Relaxed structures from a DFT study of tBuNH2 adsorbed on bare C54-TiSi2(001)

They can include metastable forms and reference structures, such as a clean host or a free molecule. Learned potentials proposed many of the starting structures, and made any amorphous part.

A slab (64 Si and 32 Ti atoms), relaxed in optB88-vdW with the first 48 atoms held:
96
Lattice="12.6778 0 0 -1.7814 12.6219 0 0 0 27.2808" pbc="T T F"
Si 5.014 0.257 5.052
Ti 2.265 0.789 5.052
Si 12.195 1.321 5.052
Si 9.545 1.835 5.052
Ti 6.797 2.366 5.052
Si 4.05 2.899 5.052
Si 1.398 3.412 5.052
Ti 11.329 3.945 5.052
Si 8.581 4.476 5.052
Si 5.93 4.99 5.052
Ti 3.183 5.522 5.052
Si 0.434 6.054 5.052
Si 10.462 6.568 5.052
Ti 7.714 7.1 5.052
Si 4.966 7.632 5.052
Si 2.316 8.146 5.052
Ti -0.433 8.677 5.052
Si 9.498 9.21 5.052
Si 6.847 9.723 5.052
Ti 4.099 10.256 5.052
Si 1.351 10.787 5.052
Si -1.299 11.3 5.052
Ti 8.631 11.833 5.052
Si 5.883 12.365 5.052
Ti 0 0 7.201
Si 9.93 0.532 7.201
Si 7.279 1.046 7.201
Ti 4.532 1.578 7.201
Si 1.783 2.11 7.201
Si 11.811 2.623 7.201
Ti 9.063 3.156 7.201
Si 6.315 3.688 7.201
Si 3.665 4.201 7.201
Ti 0.916 4.733 7.201
Si 10.847 5.265 7.201
Si 8.196 5.779 7.201
Ti 5.448 6.311 7.201
Si 2.701 6.843 7.201
Si 0.049 7.357 7.201
Ti 9.98 7.889 7.201
Si 7.231 8.421 7.201
Si 4.581 8.934 7.201
Ti 1.834 9.466 7.201
Si -0.914 9.999 7.201
Si 9.113 10.512 7.201
Ti 6.364 11.045 7.201
Si 3.617 11.576 7.201
Si 0.966 12.089 7.201
Ti 6.329 0.001 9.34
Si 3.568 0.571 9.348
Si 8.131 2.131 9.339
Si 10.016 4.17 9.345
Ti -0.871 6.302 9.316
Si 9.041 6.864 9.344
Si 2.755 10.521 9.331
Si 10.078 11.512 9.335
Si 7.185 12.134 9.327
Si 0.899 1.064 9.399
Ti 10.886 1.567 9.408
Si 5.463 2.561 9.354
Ti 2.718 3.152 9.356
Si -0.011 3.719 9.378
Ti 7.256 4.745 9.406
Si 4.553 5.22 9.353
Si 1.879 5.741 9.368
Si 6.386 7.376 9.378
Ti 3.664 7.868 9.437
Si 0.932 8.399 9.351
Si 10.942 8.854 9.382
Si 5.437 10.065 9.441
Ti 0.022 11.042 9.448
Ti 8.176 9.479 9.473
Si 8.692 11.998 11.231
Ti 5.102 3.838 11.447
Ti 9.549 5.491 11.441
Ti 2.114 11.817 11.429
Ti 8.413 0.837 11.479
Si 3.198 1.776 11.493
Ti 0.521 2.491 11.519
Si 10.395 2.987 11.481
Si 7.87 3.357 11.478
Si 2.275 4.471 11.543
Si -0.428 5.118 11.54
Si 6.759 6.215 11.527
Si 4.177 6.273 11.526
Ti 1.475 7.075 11.469
Ti 5.783 8.672 11.504
Si 3.147 9.444 11.48
Si 0.611 9.526 11.499
Ti 10.54 10.174 11.507
Si -0.789 12.536 11.533
Si 5.687 1.113 11.586
Si 11.454 7.508 11.578
Si 8.934 7.961 11.555
Si 4.877 11.44 11.675
Si 7.92 9.947 12.252
